Relaxed structures from a DFT study of these cases:
- bis(cyclopentadienyl)dihydridomolybdenum adsorbed on amorphous Al2O3 with 7.2 OH per nm²
- the reaction O-H* + MoCp2H2 → O-MoH2(C5H5)* + CpH (MoCp2H2 = bis(cyclopentadienyl)dihydridomolybdenum) on amorphous Al2O3 with 7.2 OH per nm²
- the reaction MoCp2H2 → MoH(C5H5)2* + H* (MoCp2H2 = bis(cyclopentadienyl)dihydridomolybdenum) on amorphous Al2O3 with 7.2 OH per nm²
- the reaction O-H* + MoCp2H2 → O-MoH(C5H5)2* + H2 (MoCp2H2 = bis(cyclopentadienyl)dihydridomolybdenum) on amorphous Al2O3 with 7.2 OH per nm²

They can include metastable forms and reference structures, such as a clean host or a free molecule. Learned potentials proposed many of the starting structures, and made any amorphous part.

A slab (Al36C10H26MoO61), relaxed in r2SCAN+rVV10 with the first 52 atoms held:
134
Lattice="10.3634 0 0 -0.0736 10.699 0 0 0 32.5" pbc="T T F"
H 0.559 4.656 6
H 9.607 0.713 6.199
H 5.632 10.403 6.731
O 0.467 5.129 6.829
O 9.748 10.666 6.761
H 9.216 6.821 7.071
O 5.081 10.394 7.52
H 5.85 3.325 7.611
H 1.074 0.032 7.696
O 8.667 6.339 7.703
O 9.895 2.857 7.856
O 7.309 9.059 7.923
O 7.394 1.112 8.008
O 5.21 2.731 8.013
O 2.407 3.369 8.13
Al 9.449 4.684 8.081
Al 1.776 5.05 8.104
O 2.843 6.349 8.106
Al 8.641 10.293 8.097
O 1.708 0.529 8.281
Al 1.059 2.227 8.485
Al 5.694 1.061 8.626
O 7.882 4.029 8.639
O 9.609 8.793 8.656
Al 8.473 2.212 8.85
Al 5.698 9.097 8.78
Al 8.071 7.672 8.858
O 3.776 9.044 9.201
Al 3.864 3.176 9.336
O 0.419 4.942 9.326
O 9.387 0.712 9.424
Al 3.141 7.388 9.432
O 4.031 1.361 9.509
O 6.329 7.542 9.528
Al 2.936 10.63 9.5
O 5.972 10.427 9.972
Al 6.879 4.149 10.114
O 0.801 2.328 10.245
O 5.134 4.168 10.174
Al 10.305 8.272 10.16
O 1.593 7.613 10.329
O 9.011 7.104 10.36
O 7.605 2.534 10.503
O 2.728 4.054 10.619
Al 0.226 0.58 10.739
O 4.096 6.629 10.674
Al 0.954 4.024 10.781
O 1.936 10.629 10.955
O 7.274 5.504 11.122
Al 5.875 6.843 11.183
O 9.971 9.604 11.252
Al 4.009 4.947 11.604
Al 5.888 10.118 11.64
Al 8.893 5.933 11.702
O 10.053 4.542 11.953
Al 8.016 1.817 12.087
Al 1.985 7.267 12.083
O 9.744 1.329 12.21
O 6.374 8.446 12.193
O 4.387 10.525 12.496
O 6.889 0.551 12.573
O 2.475 5.649 12.567
O 5.233 5.974 12.622
O 0.261 7.415 12.658
Al 2.549 10.393 12.69
O 4.515 3.572 12.763
Al 10.091 9.118 12.898
O 2.726 8.531 13.069
O 7.641 3.13 13.175
O 2.31 1.42 13.335
O 8.607 5.918 13.514
O 0.871 10.224 13.537
Al 0.384 1.202 13.717
Al 3.5 2.586 13.822
Al 6.017 3.335 13.774
Al 9.66 4.346 13.811
Al 7.061 8.501 13.876
Al 5.349 0.229 14.034
O 8.812 8.608 13.962
O 0.304 2.909 14.348
Al 2.261 5.351 14.307
Al 5.125 6.14 14.326
O 5.083 1.908 14.468
O 0.542 5.503 14.53
Al 9.951 7.028 14.459
H 1.244 3.247 14.651
O 2.633 3.738 14.794
O 6.485 7.141 14.811
O 6.617 9.987 14.784
O 9.381 0.925 14.924
O 6.04 4.711 14.917
O 3.485 6.563 14.883
Al 2.841 8.332 14.943
O 3.89 9.966 14.905
Al 7.638 5.621 15.098
O 0.972 8.039 15.174
O 8.647 4.125 15.349
Al 8.029 10.658 15.666
Al 9.146 2.505 15.894
O 8.85 6.731 15.943
H 3.925 10.099 15.866
H 0.787 8.406 16.047
H 8.569 7.577 16.348
O 7.597 1.551 16.387
H 2.828 1.431 16.514
O 2.998 8.585 16.712
O 8.5 9.406 16.779
H 6.909 1.755 17.03
H 3.86 3.825 17.101
C 3.632 1.618 17.21
O 10.081 2.427 17.327
H 2.912 7.808 17.265
H 0.523 2.909 17.519
C 4.191 2.888 17.516
H 8.84 9.651 17.64
H 4.118 10.268 17.934
C 4.365 0.636 17.963
C 5.23 2.711 18.459
H 0.586 0.746 18.779
C 5.356 1.318 18.75
H 5.812 3.498 18.912
H 2.441 3.328 19.036
H 6.083 0.87 19.408
Mo 3.257 1.899 19.416
C 1.236 0.866 19.631
H 2.476 9.756 19.62
C 2.208 10.695 20.076
H 0.532 2.809 20.449
C 1.203 1.97 20.525
H 3.948 3.035 20.451
C 2.898 0.576 21.233
C 2.217 1.797 21.498
H 3.693 0.152 21.823
H 2.446 2.483 22.297
